SrPdPt2O6 (Cmmm)

The starting structure is a guess, made by putting other elements into another crystal's structure, and relaxing or resizing it with learned potentials.

Method
The geometry is from r2SCAN (VASP, 520 eV cutoff) under symmetry constraints. Single-point runs followed with the hybrid HSE06 (VASP). Values from PBEsol (Quantum ESPRESSO) follow a separate relaxation.

Computing times, on virtual CPUs of a shared Intel Xeon server
Method | k-points | One run
r2SCAN (VASP) | 5×5×10 | not given
PBEsol (Quantum ESPRESSO) | 5×5×10 | 2.1 min on 6 CPUs
LAK (VASP) | 5×5×10 | not given
SCAN+rVV10 (VASP) | 5×5×10 | not given
HSE06 (VASP) | 3×3×6 | not given
M06-SX (VASP) | 3×3×6 | not given
PBEsol+DMFT (w2dynamics) | 10×6×6 | not given
One run is the wall time to compute the 10-atom cell from scratch, at fixed geometry with those k-points, plus any analysis of its bands, orbitals and charges, which differs between methods. DMFT's k-points and times are for primitive cells, which can have fewer atoms, and one run covers its bands and all the iterations of its loop.

Spin-orbit coupling is left out of the properties listed below, though the crystal holds Pt.

Structure
The crystal is orthorhombic (Cmmm). Its primitive cell in extended XYZ format, in Å:
10
Lattice="3.6825 -5.2098 0 3.6825 5.2098 0 0 0 3.2296" pbc="T T T"
O 3.683 -3.408 1.615
O 3.683 3.408 1.615
O 5.169 -1.377 0
O 2.197 1.377 0
O 5.169 1.377 0
O 2.197 -1.377 0
Sr 0 0 0
Pd 3.683 0 0
Pt 1.841 2.605 1.615
Pt 1.841 -2.605 1.615

Properties
Property | Method and value
Band gap (eV) | r2SCAN gives 0.26, HSE06 gives 1.58, PBEsol gives 0.02
Formation energy (eV/atom) | r2SCAN gives −1.210, PBEsol gives −1.102
Volume per atom (Å³) | r2SCAN gives 12.39, PBEsol gives 12.20
Bulk modulus (GPa) | r2SCAN gives 195, PBEsol gives 193
Shear modulus (GPa) | r2SCAN gives 61, PBEsol gives 58
Debye temperature from elasticity (K) | r2SCAN gives 375, PBEsol gives 364

The hybrid M06-SX in the program VASP disagrees on the band gap, giving 2.34 eV. Dynamical mean-field theory (PBEsol+DMFT in w2dynamics; U = 5.2 eV and J = 0.7 eV on Pd d; a static U of 8 eV on O p) describes the paramagnet at 600 K. Such results depend on U and J, and a gap is typically 0.6 eV off. The paramagnet is an insulator, whose states are 17% Pd d just below the gap and 30% just above. It has a gap of about 0.6 eV and no large unscreened d moment.

Stability
At 0 K, PBEsol in the program VASP finds no imaginary vibration at the zone centre.